Relaxed point defects in YAgBr2Cl2 (Cmmm)

Each is one defect in a periodic cell, named by the atoms that it adds and removes. Nearby atoms may have rearranged, and its site needn't be the most stable one. Unless it was free, the lattice is the bulk crystal's, which may come from another functional.

Ca in place of one Y atom (Ag8Br16CaCl16Y7, charge -1), relaxed in r2SCAN:
48
Lattice="0 -8.6764 -8.2857 0 8.6764 -8.2857 9.8645 0 -8.2857" pbc="T T T"
Br 7.924 0.005 -22.704
Cl 9.862 -2.611 -20.627
Ag 9.863 -4.408 -18.631
Ag 4.857 0 -18.645
Br 7.921 0.004 -18.631
Cl 9.861 -2.582 -16.572
Cl 4.945 -1.74 -16.572
Cl 4.938 1.741 -16.572
Cl 9.858 6.011 -16.572
Ag 9.863 -4.41 -14.515
Br 3.016 -4.335 -14.501
Br 6.846 -4.341 -14.499
Ag 4.85 0 -14.498
Br 7.923 0.004 -14.516
Br 3.016 4.341 -14.501
Br 6.847 4.336 -14.499
Br 1.937 -0.002 -14.422
Cl 9.857 -2.613 -12.519
Cl 4.925 -6.931 -12.428
Y 4.93 -4.338 -12.426
Cl 4.937 -1.745 -12.43
Y 0 0.002 -12.429
Cl 4.925 1.745 -12.429
Y 4.93 4.339 -12.426
Cl 4.936 6.932 -12.43
Cl 0.006 2.614 -12.34
Br 3.011 -4.334 -10.359
Br 6.85 -4.34 -10.359
Ag 5.004 0 -10.361
Br 7.917 0.004 -10.435
Br 3.011 4.343 -10.359
Br 6.85 4.336 -10.359
Br 1.94 -0.001 -10.346
Ag 0 4.414 -10.345
Cl -0.001 -6.007 -8.287
Y 4.931 -4.338 -8.29
Cl 4.925 -1.74 -8.286
Y 0 0.002 -8.29
Ca 9.862 0.002 -8.288
Cl 4.918 1.741 -8.287
Cl 0.005 2.586 -8.288
Y 4.931 4.339 -8.29
Br 1.942 0 -6.231
Ag 5.007 0.002 -6.213
Ag 0.001 4.412 -6.229
Cl 0 2.616 -4.232
Y -0.001 0.002 -4.139
Br 1.94 -0.001 -2.151
